Relaxed surfaces of NaNdS2O8 (P-1)

Miller indices refer to the conventional cell with roughly a = 6.3 Å, b = 7.0 Å, c = 7.2 Å, alpha = 99.0°, beta = 96.3°, gamma = 90.9°. A slab's termination, or an adsorbate's site, needn't be the most stable one. Unless it was free, the lattice is the bulk crystal's, which may come from another functional.

A (010) slab with H2O added as an adsorbate (2 H, 4 Na, 4 Nd, 33 O and 8 S atoms), relaxed in r2SCAN with the first 35 atoms held:
51
Lattice="6.3126 0 0 0.7879 7.0793 0 0 0 28.6337" pbc="T T F"
O 2.855 5.476 6.59
O 6.337 1.161 7.412
O 4.697 4.08 7.402
Na 0.733 5.247 7.512
O 4.866 6.498 7.502
S 3.903 5.349 7.58
O 1.824 2.814 7.685
Nd 4.128 1.827 8.333
S 0.936 1.842 8.354
O 3.322 5.288 8.947
O 1.877 0.866 8.989
O 6.372 2.466 9.373
O 6.946 5.865 9.806
O 4.315 0.294 10.329
O 3.713 2.881 10.379
S 6.032 6.328 10.866
Nd 2.847 6.393 10.959
O 5.163 5.269 11.399
S 2.911 2.894 11.621
O 2 1.737 11.687
Na 6.109 2.95 11.737
O 2.098 4.131 11.655
O 6.893 6.909 11.927
O 3.864 2.866 12.751
O 3.067 6.433 13.383
O 6.351 2.391 14.207
O 4.143 0.483 14.447
Na 0.822 6.349 14.397
O 4.832 5.169 14.479
S 4.02 6.406 14.513
O 1.768 4.031 14.734
Nd 4.083 2.907 15.175
S 0.899 2.972 15.267
O 1.828 1.926 15.804
O 3.218 6.418 15.755
O 6.284 3.439 16.314
O 6.925 6.91 16.702
O 4.264 1.332 17.18
O 3.634 4.003 17.245
S 5.22 0.325 17.747
Nd 2.028 0.425 17.852
O 5.158 6.335 18.305
O 1.849 2.923 18.502
S 2.915 3.96 18.541
Na 5.988 4.013 18.522
O 6.068 0.958 18.78
O 2.264 5.286 18.752
O 3.869 3.649 19.614
O 3.004 1.001 20.104
H 3.326 1.926 20.121
H 3.743 0.455 20.389

A (010) slab with NH3 added as an adsorbate (3 H, 1 N, 4 Na, 4 Nd, 32 O and 8 S atoms), relaxed in r2SCAN with the first 35 atoms held:
52
Lattice="6.3126 0 0 0.7879 7.0793 0 0 0 28.6337" pbc="T T F"
O 2.855 5.476 6.59
O 6.337 1.161 7.412
O 4.697 4.08 7.402
Na 0.733 5.247 7.512
O 4.866 6.498 7.502
S 3.903 5.349 7.58
O 1.824 2.814 7.685
Nd 4.128 1.827 8.333
S 0.936 1.842 8.354
O 3.322 5.288 8.947
O 1.877 0.866 8.989
O 6.372 2.466 9.373
O 6.946 5.865 9.806
O 4.315 0.294 10.329
O 3.713 2.881 10.379
S 6.032 6.328 10.866
Nd 2.847 6.393 10.959
O 5.163 5.269 11.399
S 2.911 2.894 11.621
O 2 1.737 11.687
Na 6.109 2.95 11.737
O 2.098 4.131 11.655
O 6.893 6.909 11.927
O 3.864 2.866 12.751
O 3.067 6.433 13.383
O 6.351 2.391 14.207
O 4.143 0.483 14.447
Na 0.822 6.349 14.397
O 4.832 5.169 14.479
S 4.02 6.406 14.513
O 1.768 4.031 14.734
Nd 4.083 2.907 15.175
S 0.899 2.972 15.267
O 1.828 1.926 15.804
O 3.218 6.418 15.755
O 6.286 3.438 16.317
O 6.901 6.917 16.722
O 4.25 1.35 17.203
O 3.619 4.003 17.244
S 5.203 0.343 17.772
Nd 2.005 0.412 17.84
O 5.139 6.362 18.339
Na 6.02 4.065 18.507
O 1.9 2.883 18.561
S 2.929 3.961 18.558
O 2.21 5.262 18.739
O 6.063 0.975 18.796
O 3.913 3.742 19.618
N 2.723 0.757 20.312
H 3.304 1.593 20.344
H 4.039 7.059 20.689
H 1.931 0.927 20.922

A (010) slab (4 Na, 4 Nd, 32 O and 8 S atoms), relaxed in HSE06+D4 with the first 35 atoms held:
48
Lattice="6.3126 0 0 0.7879 7.0793 0 0 0 28.6337" pbc="T T F"
O 2.855 5.476 6.59
O 6.337 1.161 7.412
O 4.697 4.08 7.402
Na 0.733 5.247 7.512
O 4.866 6.498 7.502
S 3.903 5.349 7.58
O 1.824 2.814 7.685
Nd 4.128 1.827 8.333
S 0.936 1.842 8.354
O 3.322 5.288 8.947
O 1.877 0.866 8.989
O 6.372 2.466 9.373
O 6.946 5.865 9.806
O 4.315 0.294 10.329
O 3.713 2.881 10.379
S 6.032 6.328 10.866
Nd 2.847 6.393 10.959
O 5.163 5.269 11.399
S 2.911 2.894 11.621
O 2 1.737 11.687
Na 6.109 2.95 11.737
O 2.098 4.131 11.655
O 6.893 6.909 11.927
O 3.864 2.866 12.751
O 3.067 6.433 13.383
O 6.351 2.391 14.207
O 4.143 0.483 14.447
Na 0.822 6.349 14.397
O 4.832 5.169 14.479
S 4.02 6.406 14.513
O 1.768 4.031 14.734
Nd 4.083 2.907 15.175
S 0.899 2.972 15.267
O 1.828 1.926 15.804
O 3.218 6.418 15.755
O 6.301 3.432 16.319
O 6.871 6.835 16.749
O 4.276 1.353 17.121
O 3.615 4.007 17.168
Nd 2.016 0.4 17.78
S 5.21 0.385 17.757
O 5.11 6.504 18.426
S 3.042 3.953 18.53
O 2.086 2.811 18.616
Na 6.216 4.062 18.611
O 6.121 1.062 18.692
O 2.256 5.218 18.703
O 4.09 3.831 19.512

A (010) slab with H2O added as an adsorbate (2 H, 4 Na, 4 Nd, 33 O and 8 S atoms), relaxed in HSE06+D4 with the first 35 atoms held:
51
Lattice="6.3126 0 0 0.7879 7.0793 0 0 0 28.6337" pbc="T T F"
O 2.855 5.476 6.59
O 6.337 1.161 7.412
O 4.697 4.08 7.402
Na 0.733 5.247 7.512
O 4.866 6.498 7.502
S 3.903 5.349 7.58
O 1.824 2.814 7.685
Nd 4.128 1.827 8.333
S 0.936 1.842 8.354
O 3.322 5.288 8.947
O 1.877 0.866 8.989
O 6.372 2.466 9.373
O 6.946 5.865 9.806
O 4.315 0.294 10.329
O 3.713 2.881 10.379
S 6.032 6.328 10.866
Nd 2.847 6.393 10.959
O 5.163 5.269 11.399
S 2.911 2.894 11.621
O 2 1.737 11.687
Na 6.109 2.95 11.737
O 2.098 4.131 11.655
O 6.893 6.909 11.927
O 3.864 2.866 12.751
O 3.067 6.433 13.383
O 6.351 2.391 14.207
O 4.143 0.483 14.447
Na 0.822 6.349 14.397
O 4.832 5.169 14.479
S 4.02 6.406 14.513
O 1.768 4.031 14.734
Nd 4.083 2.907 15.175
S 0.899 2.972 15.267
O 1.828 1.926 15.804
O 3.218 6.418 15.755
O 6.286 3.437 16.305
O 6.927 6.914 16.685
O 4.268 1.324 17.155
O 3.636 4 17.225
S 5.224 0.329 17.721
Nd 2.024 0.431 17.826
O 5.17 6.346 18.282
O 1.858 2.94 18.484
S 2.922 3.968 18.515
Na 5.998 4.026 18.512
O 6.071 0.965 18.743
O 2.283 5.291 18.72
O 3.873 3.657 19.582
O 2.993 1.011 20.08
H 3.321 1.932 20.095
H 3.73 0.458 20.352

A (010) slab with NH3 added as an adsorbate (3 H, 1 N, 4 Na, 4 Nd, 32 O and 8 S atoms), relaxed in HSE06+D4 with the first 35 atoms held:
52
Lattice="6.3126 0 0 0.7879 7.0793 0 0 0 28.6337" pbc="T T F"
O 2.855 5.476 6.59
O 6.337 1.161 7.412
O 4.697 4.08 7.402
Na 0.733 5.247 7.512
O 4.866 6.498 7.502
S 3.903 5.349 7.58
O 1.824 2.814 7.685
Nd 4.128 1.827 8.333
S 0.936 1.842 8.354
O 3.322 5.288 8.947
O 1.877 0.866 8.989
O 6.372 2.466 9.373
O 6.946 5.865 9.806
O 4.315 0.294 10.329
O 3.713 2.881 10.379
S 6.032 6.328 10.866
Nd 2.847 6.393 10.959
O 5.163 5.269 11.399
S 2.911 2.894 11.621
O 2 1.737 11.687
Na 6.109 2.95 11.737
O 2.098 4.131 11.655
O 6.893 6.909 11.927
O 3.864 2.866 12.751
O 3.067 6.433 13.383
O 6.351 2.391 14.207
O 4.143 0.483 14.447
Na 0.822 6.349 14.397
O 4.832 5.169 14.479
S 4.02 6.406 14.513
O 1.768 4.031 14.734
Nd 4.083 2.907 15.175
S 0.899 2.972 15.267
O 1.828 1.926 15.804
O 3.218 6.418 15.755
O 6.289 3.436 16.309
O 6.906 6.924 16.708
O 4.257 1.345 17.182
O 3.617 3.997 17.222
S 5.21 0.349 17.749
Nd 2.006 0.42 17.818
O 5.152 6.373 18.317
O 1.914 2.896 18.549
S 2.939 3.967 18.534
Na 6.039 4.078 18.5
O 2.23 5.266 18.709
O 6.067 0.981 18.766
O 3.925 3.751 19.584
N 2.719 0.737 20.288
H 3.306 1.566 20.343
H 4.026 7.024 20.644
H 1.923 0.895 20.892
